Relaxed surfaces of Zn3N2 (R-3m)

Miller indices refer to the conventional cell with roughly a = 3.4 Å, c = 19.5 Å. A slab's termination, or an adsorbate's site, needn't be the most stable one. Unless it was free, the lattice is the bulk crystal's, which may come from another functional.

A (0001) slab (6 N and 9 Zn atoms), relaxed in r2SCAN:
15
Lattice="3.4688 0 0 -1.7344 3.0041 0 0 0 30.619" pbc="T T F"
Zn 0 0 7.05
N 0 2.003 7.245
Zn 0 2.003 9.093
N 0 2.003 10.926
Zn 1.734 1.001 11.223
Zn 0 2.003 13.179
N 1.734 1.001 13.478
Zn 1.734 1.001 15.309
N 1.734 1.001 17.141
Zn 0 0 17.44
Zn 1.734 1.001 19.396
N 0 0 19.693
Zn 0 0 21.526
N 0 0 23.374
Zn 0 2.003 23.569
